Relaxed structures: amorphous SiO2/HfO2 with an oxide layer of 75% Mg and 25% U

Each slab has the added oxide between SiO2 below and HfO2 above. Learned potentials melted, quenched and relaxed it. DFT then relaxed only its middle, for up to 12 steps.

A slab (Hf24Mg6O108Si24U2), relaxed in r2SCAN:
164
Lattice="10.5 0 0 0 10.5 0 0 0 29" pbc="T T F"
O 6.974 1.133 5.444
O 4.211 0.313 5.625
O 9.504 0.503 5.634
O 8.792 3.213 5.634
O 1.548 0.157 5.669
Si 8.408 1.641 6.033
O 10.424 8.464 6.162
Si 5.689 0.572 6.295
Si 2.854 0.858 6.341
O 9.564 5.928 6.282
Si 0.152 10.073 6.328
O 3.076 2.492 6.416
Si 8.686 4.574 6.579
O 7.142 5.053 6.561
O 6.045 9.573 6.789
Si 9.586 7.378 7.059
O 4.683 4.481 7.178
O 8.088 7.968 7.159
O 5.433 1.809 7.332
Si 4.251 2.934 7.477
Si 5.97 5.375 7.625
O 8.391 1.663 7.668
O 5.741 6.997 7.704
Si 6.633 8.383 7.702
O 2.651 0.529 7.951
O 0.504 2.255 8.006
O 0.215 10.229 7.963
O 9.149 4.119 8.073
Si 9.465 2.589 8.47
Si 1.196 0.878 8.585
O 10.138 7.206 8.593
O 3.826 2.789 9.017
O 6.43 4.784 9.061
O 6.766 9.087 9.144
Si 0.808 7.379 9.793
O 1.878 8.644 9.769
O 1.661 5.951 10.047
O 9.37 2.45 10.072
O 0.967 0.888 10.158
Mg 7.419 0.047 10.447
O 3.339 0.681 10.535
O 6.485 1.684 10.504
Si 3.345 2.308 10.467
Si 6.816 5.407 10.512
O 8.348 5.863 10.65
O 5.918 6.768 10.633
Si 5.873 8.381 10.6
O 4.324 8.831 10.572
O 2.027 3.287 10.756
Si 2.876 9.576 10.77
Si 10.07 1.268 10.946
O 9.202 10.473 11.01
O 10.383 7.52 11.11
Si 1.556 4.814 11.255
O 6.537 4.225 11.583
Si 6.123 2.651 11.669
O 4.407 2.772 11.687
Si 9.486 6.308 11.727
O 6.756 9.113 11.69
O 0.017 5.008 11.827
O 2.111 9.607 12.189
O 0.018 1.715 12.447
O 2.457 4.965 12.599
O 6.545 2.083 13.133
O 8.859 6.916 13.066
Mg 7.811 8.727 13.301
U 0.815 0.134 13.602
O 2.706 1.504 13.591
U 3.448 3.185 13.822
O 6.214 6.593 13.941
O 9.653 9.582 13.857
O 3.429 7.117 14.084
O 4.593 4.645 14.189
Mg 1.778 5.861 14.313
Si 4.776 6.309 14.492
O 6.853 10.176 14.478
Si 6.662 1.309 14.575
Mg 7.947 6.139 14.611
O 1.461 9.25 14.828
O 2.067 3.931 14.911
O 9.289 4.789 14.992
O 5.186 1.67 15.238
O 0.515 1.325 15.298
O 7.97 1.878 15.376
O 7.917 8.141 15.482
Mg 10.046 8.365 15.534
O 4.998 8.911 15.563
Hf 9.645 3.102 15.732
O 1.202 6.961 15.832
Hf 3.084 8.449 15.798
Si 6.611 9.093 15.927
O 4.577 6.233 16.069
O 2.931 10.457 16.57
O 6.699 10.402 16.99
Hf 4.655 1.012 17.226
O 0.584 3.176 17.174
Hf 1.376 1.231 17.375
O 8.694 3.277 17.493
O 6.318 8.08 17.481
O 10.229 8.45 17.48
O 3.159 2.321 17.61
O 9.909 0.705 17.721
O 6.172 2.355 17.739
O 3.009 7.723 17.696
Hf 7.999 1.324 17.885
Hf 0.989 6.809 17.907
O 6.806 5.599 18.046
O 9.619 5.853 18.027
Hf 4.948 6.627 17.97
O 4.505 4.88 18.808
Si 8.19 6.097 18.795
O 4.739 10.271 18.809
O 1.454 5.052 18.865
O 1.485 10.38 18.912
Hf 10.076 3.843 18.994
Hf 10.171 9.52 19.136
Hf 2.946 3.601 19.208
Hf 6.388 3.745 19.192
Hf 6.402 9.165 19.168
O 8.143 10.182 19.229
Mg 3.024 9.14 19.305
O 8.054 7.527 19.547
O 8.073 2.348 19.649
O 1.145 2.519 19.587
O 1.049 7.854 19.62
O 4.84 7.734 19.659
O 4.685 2.582 19.754
O 8.271 4.828 19.791
O 6.437 3.648 21.283
O 2.926 3.651 21.281
O 9.934 3.65 21.284
O 2.93 8.898 21.276
O 6.438 8.898 21.277
O 9.932 8.899 21.276
O 2.928 1.121 21.475
O 6.434 1.121 21.473
O 9.93 1.122 21.478
O 2.932 6.37 21.476
O 6.43 6.369 21.472
O 9.929 6.369 21.476
Hf 1.18 2.237 21.767
Hf 4.681 2.235 21.76
Hf 8.182 2.239 21.765
Hf 1.18 7.484 21.758
Hf 4.682 7.485 21.761
Hf 8.181 7.487 21.758
Hf 2.929 4.899 22.867
Hf 6.431 4.901 22.866
Hf 9.93 4.899 22.869
Hf 2.929 10.146 22.862
Hf 6.433 10.15 22.862
Hf 9.93 10.147 22.864
O 1.182 3.603 23.243
O 4.678 3.604 23.231
O 8.185 3.604 23.242
O 1.183 8.85 23.232
O 4.682 8.853 23.231
O 8.184 8.853 23.234
O 1.179 0.792 23.293
O 4.681 0.794 23.285
O 8.18 0.796 23.292
O 1.179 6.046 23.29
O 4.682 6.046 23.293
O 8.177 6.048 23.29

A slab (Hf24Mg6O108Si24U2), relaxed in r2SCAN:
164
Lattice="10.5 0 0 0 10.5 0 0 0 29" pbc="T T F"
O 3.003 5.303 5.396
O 2.218 7.992 5.429
O 0.328 6.162 5.629
O 0.389 10.054 5.666
O 3.948 2.685 5.949
Si 1.937 6.441 5.934
O 3.007 0.001 5.959
O 8.006 0.011 6.087
Si 4.059 4.326 6.242
O 5.602 4.932 6.176
O 9.13 8.247 6.155
Si 1.809 9.397 6.191
O 8.254 5.712 6.394
Si 9.46 9.825 6.45
Si 9.542 6.713 6.507
Si 3.913 1.186 6.668
O 5.473 0.71 6.824
Si 6.841 5.403 7.173
Si 6.946 0.243 7.33
O 2.064 6.485 7.559
O 3.537 4.511 7.722
O 1.465 8.93 7.754
O 9.767 10.467 7.94
O 6.519 6.773 7.996
O 10.076 6.903 8.033
O 3.166 1.264 8.114
O 7.048 4.171 8.229
O 6.835 9.361 8.2
O 7.665 1.368 8.281
Si 1.074 7.456 8.394
Si 9.141 1.09 8.956
Si 6.793 7.977 9.055
O 10.055 2.446 9.192
Si 3.027 4.344 9.267
O 1.384 4.265 9.475
Si 3.25 1.407 9.726
Si 7.59 4.243 9.74
O 3.732 3.01 9.897
O 9.156 4.673 9.894
O 1.4 7.392 9.944
O 8.083 7.841 10.028
O 4.291 0.163 10.094
Si 10.48 3.705 10.091
O 3.438 5.698 10.122
O 5.567 8.26 10.079
O 9.124 0.343 10.408
O 7.29 2.807 10.461
O 6.688 5.317 10.543
O 1.953 1.234 10.598
Si 2.639 6.901 10.857
Si 4.609 9.284 10.883
O 3.401 8.26 11.27
O 9.922 7.059 11.637
Si 8.462 7.743 11.595
O 0.06 3.373 11.682
Si 9.074 0.256 12.004
Si 7.013 2.55 12.024
Mg 1.394 1.966 12.223
Si 6.559 5.473 12.159
O 1.957 6.272 12.251
O 5.279 9.83 12.27
O 5.536 2.04 12.402
O 8.44 9.241 12.359
O 8.023 1.397 12.534
O 7.459 6.805 12.475
O 7.427 4.038 12.723
O 5.108 5.441 12.692
Si 0.46 6.725 12.832
O 10.396 0.571 12.893
Si 5.09 0.65 13.198
Mg 9.498 3.933 13.256
O 2.592 3.278 13.464
Mg 3.488 5.018 13.54
O 3.54 0.885 13.651
O 10.343 5.592 13.827
O 0.557 8.025 13.761
O 6.053 0.467 14.463
Mg 7.099 9.194 14.458
Si 3.024 2.171 14.562
O 9.383 2.548 14.723
O 5.598 8.054 14.713
O 8.489 7.715 15.127
U 10.147 0.883 15.24
O 1.571 1.701 15.174
O 4.056 5.383 15.407
O 4.243 2.575 15.576
U 10.217 7.321 15.627
O 8.348 10.381 15.678
O 0.641 9.796 15.78
Mg 6.073 1.756 15.914
O 1.384 6.837 16.079
Hf 4.808 7.122 16.101
Hf 4.351 4.167 17.093
O 6.361 3.281 17.19
O 3.497 8.225 17.255
O 2.46 3.165 17.404
O 5.869 5.935 17.392
O 9.779 6.009 17.427
O 6.253 8.578 17.481
O 6.21 0.631 17.56
O 9.893 0.745 17.561
O 9.821 3.476 17.612
O 9.743 8.645 17.563
O 2.828 0.344 17.726
O 2.908 5.558 17.822
Mg 8.037 4.485 17.922
Hf 7.998 9.829 17.85
Hf 1.023 9.898 17.933
Hf 1.029 4.522 18.012
Hf 4.61 9.787 18.094
O 4.485 3.13 18.97
Hf 2.769 1.976 19.082
Hf 6.265 2.108 19.08
Hf 9.724 2.118 19.139
Hf 2.961 7.087 19.102
Hf 6.279 7.106 19.116
Hf 9.726 7.211 19.104
O 1.222 8.316 19.077
O 8.005 8.4 19.299
O 7.956 3.117 19.373
O 8.051 0.593 19.456
O 1.05 3.152 19.489
O 8.011 5.888 19.462
O 4.588 8.45 19.527
O 0.982 0.615 19.554
O 4.561 0.683 19.608
O 0.956 5.87 19.552
O 4.623 5.942 19.671
O 2.786 1.785 21.243
O 6.283 1.785 21.239
O 9.784 1.787 21.24
O 2.786 7.032 21.226
O 6.29 7.036 21.225
O 9.793 7.033 21.224
O 2.789 4.503 21.426
O 6.288 4.506 21.418
O 9.788 4.505 21.424
O 2.788 9.758 21.43
O 6.286 9.759 21.434
O 9.789 9.759 21.428
Hf 1.038 0.374 21.722
Hf 4.537 0.374 21.726
Hf 8.038 0.374 21.723
Hf 1.039 5.62 21.706
Hf 4.538 5.622 21.705
Hf 8.038 5.623 21.704
Hf 2.788 3.038 22.824
Hf 6.287 3.041 22.819
Hf 9.786 3.039 22.822
Hf 2.787 8.281 22.814
Hf 6.288 8.283 22.815
Hf 9.79 8.282 22.811
O 1.033 1.74 23.196
O 4.539 1.743 23.2
O 8.036 1.745 23.195
O 1.038 4.183 23.24
O 4.539 4.187 23.24
O 8.035 4.189 23.238
O 1.038 6.984 23.182
O 4.541 6.989 23.177
O 8.04 6.99 23.177
O 1.038 9.427 23.243
O 4.534 9.43 23.249
O 8.041 9.431 23.244

A slab (Hf24Mg6O108Si24U2), relaxed in r2SCAN:
164
Lattice="10.5 0 0 0 10.5 0 0 0 28" pbc="T T F"
O 2.867 2.865 5.047
O 5.545 3.432 5.014
O 0.218 3.483 5.009
O 0.972 0.906 5.146
O 7.656 1.917 5.083
O 0.403 8.743 5.203
O 8.999 10.304 5.202
O 10.279 6.094 5.32
O 8.203 4.44 5.418
Si 1.363 2.436 5.536
Si 7.058 3.302 5.631
O 2.228 7.192 5.732
Si 0.024 10.211 5.724
Si 9.795 4.607 5.77
Si 7.805 0.562 5.947
Si 4.264 2.882 5.894
Si 0.621 7.326 5.943
O 6.435 10.212 5.943
O 4.045 9.175 6.193
O 4.459 1.349 6.422
Si 3.308 7.849 6.741
Si 5.028 10.358 6.726
O 4.31 6.599 7.031
O 1.403 2.57 7.158
O 6.815 3.069 7.202
O 4.238 3.925 7.151
O 10.083 4.404 7.381
O 0.079 10.281 7.361
O 8.265 0.832 7.493
O 0.199 7.421 7.527
O 2.075 5.135 7.563
Si 3.682 5.298 7.785
Si 1.043 3.939 7.957
O 2.537 8.238 8.13
O 5.268 10.115 8.305
Si 9.358 0.05 8.414
Si 7.048 3.068 8.819
Si 1.15 7.785 8.802
O 8.58 9.267 9.102
O 8.566 3.218 9.322
O 3.968 5.587 9.306
O 6.476 1.673 9.445
O 0.726 3.474 9.481
O 6.271 4.335 9.451
O 9.923 1.049 9.551
Si 5.624 0.341 9.722
O 1.298 6.473 9.752
O 0.706 8.987 9.826
Si 9.903 2.624 10.02
Si 4.918 4.718 10.264
O 4.275 0.69 10.55
O 4.105 3.35 10.49
Si 8.038 9.027 10.625
O 6.539 9.751 10.651
O 9.556 5.885 10.936
Si 0.643 6.151 11.188
O 7.583 7.523 11.222
Si 0.403 9.119 11.429
Si 3.997 2.061 11.465
O 5.134 5.71 11.491
O 9.935 2.731 11.612
O 9.295 9.486 11.572
Mg 5.601 7.564 11.886
Si 8.4 6.208 12.029
O 0.64 7.605 12.005
O 5.458 2.143 12.267
O 2.699 2.163 12.343
O 7.56 4.876 12.329
O 1.262 5.222 12.297
O 1.435 9.993 12.309
Mg 1.127 3.292 12.686
Mg 8.653 3.329 12.986
Mg 5.76 5.093 13.248
O 8.987 6.686 13.48
O 6.035 7.082 13.65
Si 5.947 1.665 13.72
O 3.193 8.357 13.691
Si 2.055 9.517 13.798
Mg 0.524 6.672 13.886
O 5.981 0.076 13.984
O 10.165 3.76 14.136
O 3.934 5.41 14.063
O 7.31 2.437 14.155
O 0.692 8.832 14.469
O 9.892 1.029 14.639
O 2.512 0.236 14.753
O 4.94 2.388 14.779
O 8.128 8.882 14.886
O 6.452 4.986 15.133
Hf 7.508 6.838 15.093
O 1.79 6.39 15.338
U 3.815 6.821 15.257
O 1.894 2.937 15.621
U 9.758 9.966 15.644
Hf 6.328 9.767 15.783
Hf 3.346 1.683 15.891
Hf 10.433 2.955 15.862
Hf 6.496 3.32 16.113
O 6.042 7.842 16.163
O 8.607 5.973 16.49
O 7.91 0.166 16.672
O 4.935 0.346 16.737
O 3.459 8.229 16.653
O 8.429 2.926 16.752
O 9.89 8.533 16.902
O 3.701 5.455 16.976
O 4.744 2.992 17.121
Mg 1.671 5.527 17.103
O 10.46 1.143 17.265
O 0.138 4.371 17.282
O 2.652 1.356 17.865
O 6.694 4.583 17.943
Hf 8.805 4.842 18.098
Hf 8.469 1.356 18.359
O 1.472 7.051 18.381
O 6.61 1.653 18.511
Hf 4.799 4.691 18.548
Hf 3.187 8.186 18.625
Hf 4.71 1.262 18.66
Hf 10.38 8.129 18.836
Hf 1.065 0.871 18.944
O 1.512 9.517 18.891
O 9.24 6.509 19.21
O 9.454 10.154 19.223
O 9.208 2.974 19.253
O 4.112 6.524 19.278
O 4.095 9.912 19.276
O 3.994 3.054 19.387
O 0.127 1.234 20.917
O 5.375 1.233 20.915
O 0.128 4.734 20.918
O 5.378 4.735 20.918
O 0.128 8.233 20.917
O 5.378 8.233 20.918
O 2.849 1.232 21.112
O 8.099 1.231 21.111
O 2.849 4.73 21.112
O 8.1 4.73 21.113
O 2.85 8.229 21.113
O 8.099 8.23 21.113
Hf 3.963 2.98 21.401
Hf 9.214 2.98 21.401
Hf 3.964 6.48 21.402
Hf 9.213 6.481 21.401
Hf 3.962 9.981 21.4
Hf 9.213 9.981 21.4
Hf 1.377 1.229 22.501
Hf 6.626 1.229 22.501
Hf 1.377 4.729 22.503
Hf 6.628 4.729 22.502
Hf 1.378 8.227 22.502
Hf 6.627 8.228 22.501
O 0.081 2.983 22.875
O 2.523 2.979 22.926
O 5.332 2.983 22.873
O 7.773 2.979 22.925
O 0.081 6.484 22.877
O 2.522 6.477 22.925
O 5.33 6.483 22.876
O 7.772 6.478 22.925
O 0.081 9.983 22.874
O 2.523 9.979 22.923
O 5.331 9.984 22.874
O 7.773 9.979 22.924

A slab (Hf24Mg6O108Si24U2), relaxed in r2SCAN:
164
Lattice="10.5 0 0 0 10.5 0 0 0 29" pbc="T T F"
O 1.528 5.65 5.458
O 10.086 7.745 5.557
O 7.409 8.107 5.646
O 4.692 8.739 5.599
O 2.846 0.21 5.707
O 0.362 1.265 5.733
O 2.357 2.89 5.659
O 3.949 4.829 6.083
Si 0.961 7.053 6.139
O 2.122 8.178 6.078
O 8.904 10.155 6.127
Si 1.901 1.433 6.221
Si 2.369 4.428 6.213
Si 8.849 8.543 6.279
Si 3.306 9.261 6.305
O 8.444 2.309 6.359
O 6.804 4.389 6.372
Si 5.981 8.136 6.409
Si 9.491 1.085 6.579
Si 5.364 5.053 6.853
O 5.612 6.641 6.892
Si 8.04 3.655 7.182
O 9.398 4.539 7.434
O 1.598 4.3 7.668
O 0.579 6.617 7.657
O 6.166 9.104 7.717
O 1.927 1.31 7.854
O 8.875 8.168 7.853
O 3.611 9.394 7.905
O 9.86 1.13 8.166
Si 0.256 5.11 8.172
O 5.057 4.369 8.284
O 7.438 3.297 8.659
Si 4.966 9.235 8.796
Si 0.757 1.27 8.97
Mg 8.344 1.644 9.397
Si 6.137 4.163 9.447
Si 8.58 8.703 9.371
O 8.116 10.238 9.631
O 1.18 10.316 9.629
O 5.033 7.845 9.706
O 0.133 5.076 9.777
O 4.956 10.431 9.907
O 0.428 2.364 10.026
O 6.5 5.573 10.057
O 7.557 7.802 10.169
O 9.967 8.471 10.166
O 5.568 3.148 10.492
Si 6.191 7.095 10.638
Si 0.437 9.543 10.85
O 3.001 1.332 11.148
O 8.129 2.069 11.177
Si 4.313 0.407 11.365
Si 0.177 4.878 11.428
Mg 8.305 0.158 11.605
O 10.257 0.296 11.62
Hf 1.264 1.834 11.916
O 9.165 4.425 11.883
O 1.177 3.77 12.05
O 1.224 8.738 12.009
O 5.465 1.359 12.101
Si 5.501 3.007 12.115
O 0.606 6.252 12.109
O 6.067 7.094 12.225
Si 8.38 3.109 12.371
O 4.065 9.769 12.479
O 4.409 4.026 12.695
O 6.876 3.535 12.865
Si 0.364 7.582 13.006
O 9.321 7.846 13.222
O 7.82 10.343 13.365
O 9.147 2.231 13.522
Mg 7.425 7.783 13.641
Mg 2.366 9.466 13.63
O 1.543 0.892 13.653
O 4.279 1.481 14.278
Hf 4.878 5.181 14.275
O 1.375 7.78 14.254
Si 8.415 0.962 14.382
U 5.27 0.027 14.504
O 6.263 8.996 14.912
O 7.05 1.522 15.044
O 6.581 6.227 14.988
O 3.495 9.558 15.294
O 9.591 0.506 15.388
O 5.043 3.69 15.438
O 3.323 5.6 15.379
Hf 1.045 1.552 15.511
O 1.24 3.583 15.607
Mg 2.099 7.127 15.941
Mg 7.002 3.256 15.95
O 8.816 3.844 16.176
O 2.841 1.728 16.458
Hf 3.167 3.752 16.577
Si 6.746 6.351 16.625
O 1.157 10.201 16.618
O 5.153 0.47 16.764
Hf 10.397 4.26 17.129
O 6.512 4.824 17.155
O 0.82 6.144 17.16
O 5.543 7.283 17.218
O 0.119 1.915 17.327
O 8.186 6.662 17.272
Hf 3.089 10.243 17.335
O 8.247 9.157 17.43
Hf 9.852 10.436 17.543
O 7.985 1.119 17.587
O 2.645 8.133 17.712
U 6.454 10.048 18.027
O 1.819 3.767 18.161
O 4.292 4.219 18.174
Si 5.785 4.538 18.604
O 10.333 8.682 18.703
O 4.509 9.47 18.693
Hf 1.211 7.118 18.891
O 9.793 3.553 19.03
Hf 4.583 7.454 19.03
Hf 8.582 7.618 18.971
O 2.447 0.748 19.064
Hf 1.111 2.221 19.133
Hf 8.259 2.307 19.193
O 6.632 3.363 19.217
O 6.718 8.493 19.353
O 9.904 0.838 19.503
O 6.034 5.912 19.47
O 9.94 6.234 19.547
O 6.612 0.739 19.62
O 2.979 6.337 19.57
O 1.184 2.052 21.203
O 4.685 2.05 21.206
O 8.187 2.053 21.205
O 1.187 7.3 21.203
O 4.686 7.301 21.2
O 8.185 7.303 21.203
O 1.19 4.774 21.399
O 4.688 4.774 21.4
O 8.188 4.776 21.398
O 1.192 10.025 21.401
O 4.688 10.024 21.401
O 8.188 10.026 21.399
Hf 2.94 0.639 21.691
Hf 6.438 0.64 21.69
Hf 9.94 0.639 21.688
Hf 2.938 5.889 21.687
Hf 6.438 5.889 21.686
Hf 9.938 5.889 21.685
Hf 1.188 3.303 22.788
Hf 4.688 3.304 22.79
Hf 8.188 3.304 22.788
Hf 1.189 8.553 22.787
Hf 4.688 8.551 22.787
Hf 8.187 8.553 22.787
O 2.936 2.011 23.16
O 6.438 2.011 23.16
O 9.938 2.007 23.16
O 9.938 4.448 23.211
O 2.938 4.452 23.217
O 6.439 4.451 23.214
O 2.94 7.26 23.157
O 6.436 7.26 23.157
O 9.937 7.257 23.157
O 2.939 9.701 23.219
O 6.438 9.7 23.215
O 9.939 9.697 23.211

A slab (Hf24Mg6O108Si24U2), relaxed in r2SCAN:
164
Lattice="10.5 0 0 0 10.5 0 0 0 29" pbc="T T F"
O 2.196 9.582 5.346
O 3.457 1.497 5.486
O 4.907 9.695 5.505
O 2.229 6.995 5.631
O 3.56 4.339 5.729
O 10.252 8.343 5.862
Si 3.481 10.419 5.917
Si 1.383 8.343 6.065
O 7.583 8.795 6.116
Si 3.714 2.834 6.415
Si 2.72 5.62 6.395
O 10.402 2.577 6.626
Si 6.082 9.27 6.581
O 9.355 0.16 6.701
O 1.267 4.969 6.716
Si 9.071 9.065 6.772
O 5.261 2.635 6.936
O 6.335 0.138 7.396
Si 0.986 3.529 7.39
O 5.471 8.047 7.445
Si 9.438 1.567 7.482
O 2.467 2.821 7.512
O 7.912 2.169 7.635
O 3.667 6.087 7.642
O 3.37 10.364 7.557
O 1.453 8.596 7.671
Si 6.341 1.71 7.752
O 9.073 8.654 8.361
Si 4.519 7.212 8.454
Si 2.511 9.425 8.575
O 0.241 3.894 8.763
O 10.253 1.353 8.876
O 9.43 6.233 9.102
O 3.45 8.221 9.165
O 5.974 1.913 9.355
O 5.455 6.357 9.448
Si 9.084 7.697 9.644
O 1.762 10.296 9.676
Si 10.306 5.038 9.785
Si 0.747 1.008 10.086
O 1.124 5.774 10.388
O 7.632 7.653 10.383
O 1.576 2.308 10.547
Si 6.377 6.675 10.722
O 10.236 8.008 10.8
Si 5.5 1.404 10.854
O 5.59 10.33 10.946
O 9.41 4.507 11.035
O 4.053 2.052 11.216
Si 1.025 7.093 11.312
O 2.444 7.84 11.265
O 10.382 0.505 11.372
O 6.89 5.29 11.4
O 5.354 7.564 11.66
Si 2.601 2.374 11.854
Si 8.304 4.919 12.141
O 6.417 1.99 12.166
Si 3.771 7.683 12.156
Mg 5.899 9.435 12.564
O 2.083 1.035 12.742
O 2.46 3.717 12.665
Si 0.519 0.644 12.867
O 0.749 6.747 12.871
O 8.603 6.293 12.969
O 3.881 9.026 13.075
O 8.352 3.745 13.243
O 3.549 6.54 13.245
O 7.972 8.957 13.314
O 10.348 1.923 13.627
O 0.147 9.736 13.614
Si 6.37 1.687 13.757
Mg 2.117 5.197 13.813
U 9.543 7.921 13.812
O 5.878 0.191 14.118
Si 9.056 2.643 14.192
O 7.918 1.51 14.433
O 5.726 2.839 14.702
O 5.652 8.04 14.902
U 3.584 8.133 15.025
Mg 7.221 9.766 15.203
O 10.345 6.81 15.263
O 2.828 6.372 15.512
O 1.792 8.731 15.477
O 9.379 3.362 15.633
O 1.473 4.152 15.627
O 8.337 8.141 15.82
O 6.788 5.388 15.995
O 3.755 10.053 16.208
Hf 6.142 3.592 16.48
Si 0.152 3.922 16.467
Hf 6.399 7.192 16.573
Mg 2.836 4.993 16.811
O 0.591 0.626 17.013
Hf 9.615 7.129 17.12
O 6.507 1.692 17.294
O 4.382 3.884 17.296
O 4.527 7.1 17.276
O 6.571 9.296 17.308
Hf 1.931 9.776 17.28
O 10.298 5.268 17.378
Hf 5.04 0.21 17.662
O 0.513 8.304 17.765
O 0.394 3.051 17.855
O 7.7 6.941 18.199
O 7.364 3.896 18.315
O 3.836 1.53 18.619
O 3.745 9.304 18.597
Hf 0.071 1.248 18.828
O 2.419 5.146 18.792
O 8.741 0.327 18.855
Hf 7.341 1.938 19.172
Hf 4.002 7.176 19.235
Hf 3.897 3.565 19.294
Hf 7.409 9.118 19.308
O 1.452 10.418 19.338
Hf 0.488 4.423 19.448
O 6.159 0.242 19.478
O 5.186 5.434 19.504
Hf 7.341 5.376 19.619
Mg 0.509 8.644 19.712
O 9.326 5.444 19.828
O 9.293 2.637 19.908
O 5.776 7.966 19.945
Mg 3.379 0.13 20.028
O 5.686 2.807 20.028
O 1.965 2.862 19.978
O 2.206 7.691 20.004
O 9.11 8.258 19.952
O 0.398 4.098 21.583
O 3.897 4.097 21.585
O 7.399 4.099 21.584
O 0.398 9.346 21.566
O 3.894 9.345 21.565
O 7.397 9.346 21.567
O 0.399 1.575 21.774
O 3.902 1.572 21.774
O 7.401 1.575 21.775
O 0.398 6.82 21.766
O 3.899 6.82 21.768
O 7.399 6.82 21.767
Hf 2.149 7.937 22.05
Hf 5.649 7.937 22.05
Hf 2.151 2.689 22.07
Hf 5.65 2.689 22.071
Hf 9.15 2.69 22.07
Hf 9.149 7.936 22.05
Hf 0.4 0.1 23.153
Hf 3.9 0.098 23.153
Hf 7.401 0.1 23.154
Hf 0.399 5.356 23.163
Hf 3.898 5.357 23.164
Hf 7.398 5.357 23.164
O 2.147 4.064 23.539
O 5.649 4.065 23.538
O 9.147 4.064 23.539
O 2.15 9.312 23.518
O 5.648 9.311 23.517
O 9.152 9.309 23.518
O 5.652 1.249 23.592
O 9.15 1.249 23.592
O 2.15 1.25 23.59
O 2.148 6.506 23.583
O 5.649 6.507 23.585
O 9.148 6.506 23.585

A slab (Hf24Mg6O108Si24U2), relaxed in r2SCAN:
164
Lattice="10.5 0 0 0 10.5 0 0 0 29" pbc="T T F"
O 2.8 1.732 5.262
O 3.78 4.45 5.355
O 2.109 9.531 5.495
O 5.702 6.305 5.61
O 2.849 6.98 5.687
Si 3.501 2.99 6.044
Si 4.111 5.93 6.006
O 8.087 7.658 6.08
Si 2.239 0.499 6.193
Si 1.842 8.138 6.336
O 0.204 7.961 6.393
O 4.866 2.257 6.534
O 8.111 5.045 6.483
Si 7.133 6.383 6.482
O 0.777 1.049 6.619
O 9.102 10.183 6.598
Si 9.228 8.556 6.85
O 8.94 2.442 6.907
Si 9.775 1.052 7.207
O 2.535 3.349 7.309
O 3.264 0.193 7.474
Si 8.142 3.76 7.508
O 4.159 5.885 7.63
O 6.579 3.515 7.786
O 2.259 8.384 7.905
Si 5.511 2.351 8.009
O 6.653 6.576 8.024
O 4.837 8.443 8.038
O 8.918 8.432 8.44
Si 3.508 9.333 8.368
Si 5.133 6.892 8.473
O 6.283 1.079 8.654
O 9.939 0.973 8.827
Si 2.794 3.078 8.878
O 8.663 4.085 9.019
O 4.367 2.756 9.077
O 1.844 1.862 9.373
O 2.465 4.306 9.846
O 3.551 9.751 9.926
Si 0.383 1.61 9.99
O 5.01 6.627 10.027
Si 8.489 8.667 9.97
O 7.839 10.136 10.144
Si 6.822 0.884 10.188
Si 8.676 3.458 10.508
O 7.364 7.648 10.545
O 7.595 2.235 10.644
O 10.219 2.956 10.588
O 2.412 6.746 10.746
O 9.743 8.351 10.983
O 5.518 0.584 11.136
Si 2.752 5.254 11.117
Si 5.921 7.288 11.183
Si 4.379 9.93 11.311
O 0.487 0.737 11.362
O 8.445 4.585 11.621
O 5.166 8.592 11.744
Mg 0.843 6.926 11.761
O 4.125 4.81 11.887
O 6.161 6.196 12.309
O 1.604 4.997 12.353
O 3.301 10.221 12.516
Si 0.403 1.521 12.821
O 8.447 10.166 12.867
O 1.315 8.37 13.027
O 1.695 2.489 13.069
Hf 7.862 5.624 13.164
O 9.876 6.635 13.222
U 9.432 8.701 13.154
O 9.581 2.16 13.354
Si 4.566 4.998 13.445
Si 2.128 9.677 13.481
Si 1.815 4.006 13.67
O 0.801 0.172 13.757
O 7.742 7.638 13.851
O 6.014 4.408 14.028
O 4.332 6.532 14.064
O 3.347 4.183 14.215
O 0.709 4.321 14.804
O 8.467 4.746 14.88
Mg 9.74 2.954 15.077
O 2.532 9.65 15.066
Mg 10.118 5.948 15.3
O 9.576 9.156 15.283
Si 4.932 7.109 15.419
O 5.66 8.559 15.487
Mg 7.658 8.392 15.7
Hf 6.81 4.056 15.968
Hf 0.637 10.065 16.115
O 0.035 1.398 16.222
O 5.803 5.967 16.213
O 1.109 6.996 16.222
Mg 3.961 9.395 16.305
O 8.319 2.74 16.48
O 8.694 6.939 16.549
O 5.627 2.58 16.574
O 3.838 7.387 16.628
O 1.943 9.117 17.723
O 4.172 0.09 17.813
Hf 9.074 1.429 17.818
O 10.021 10.059 17.849
U 1.921 6.873 17.934
O 7.239 10.471 17.875
O 6.983 4.945 18.029
Hf 5.688 1.409 18.115
O 3.371 5.288 18.082
O 10.421 5.597 18.185
Hf 5.14 6.349 18.233
Hf 8.507 6.463 18.376
O 6.659 7.648 18.603
O 10.351 2.494 18.894
O 7.499 2.231 18.986
O 3.863 7.712 19.139
O 5.018 2.81 19.416
O 8.953 8.043 19.539
Hf 3.488 9.61 19.47
O 1.175 7.617 19.635
Hf 0.087 9.358 19.639
Hf 7.265 9.36 19.578
Hf 0.038 4.23 19.673
Hf 6.773 3.856 19.755
Mg 3.591 4.165 19.789
O 1.804 4.937 20.143
O 8.659 5.024 20.097
O 5.299 5.352 20.078
O 5.392 10.316 20.062
O 1.778 10.453 20.146
O 8.865 0.03 20.151
O 0.032 4.022 21.791
O 3.533 4.021 21.787
O 7.033 4.02 21.789
O 0.031 9.272 21.787
O 3.533 9.27 21.788
O 7.032 9.271 21.789
O 0.032 1.298 21.985
O 3.533 1.297 21.984
O 7.033 1.298 21.985
O 0.034 6.55 21.982
O 3.533 6.548 21.985
O 7.034 6.547 21.985
Hf 1.782 0.185 22.27
Hf 5.283 0.185 22.272
Hf 8.782 0.186 22.272
Hf 1.782 5.435 22.273
Hf 5.283 5.435 22.273
Hf 8.783 5.435 22.273
Hf 0.033 2.771 23.373
Hf 3.533 2.771 23.371
Hf 7.033 2.772 23.373
Hf 0.033 8.02 23.371
Hf 3.533 8.021 23.372
Hf 7.034 8.02 23.372
O 1.786 4.066 23.745
O 5.279 4.066 23.746
O 8.78 4.067 23.747
O 1.781 9.316 23.743
O 5.282 9.315 23.745
O 8.781 9.315 23.745
O 1.782 1.625 23.796
O 5.283 1.625 23.797
O 8.783 1.627 23.797
O 1.782 6.875 23.797
O 5.284 6.875 23.797
O 8.785 6.874 23.797
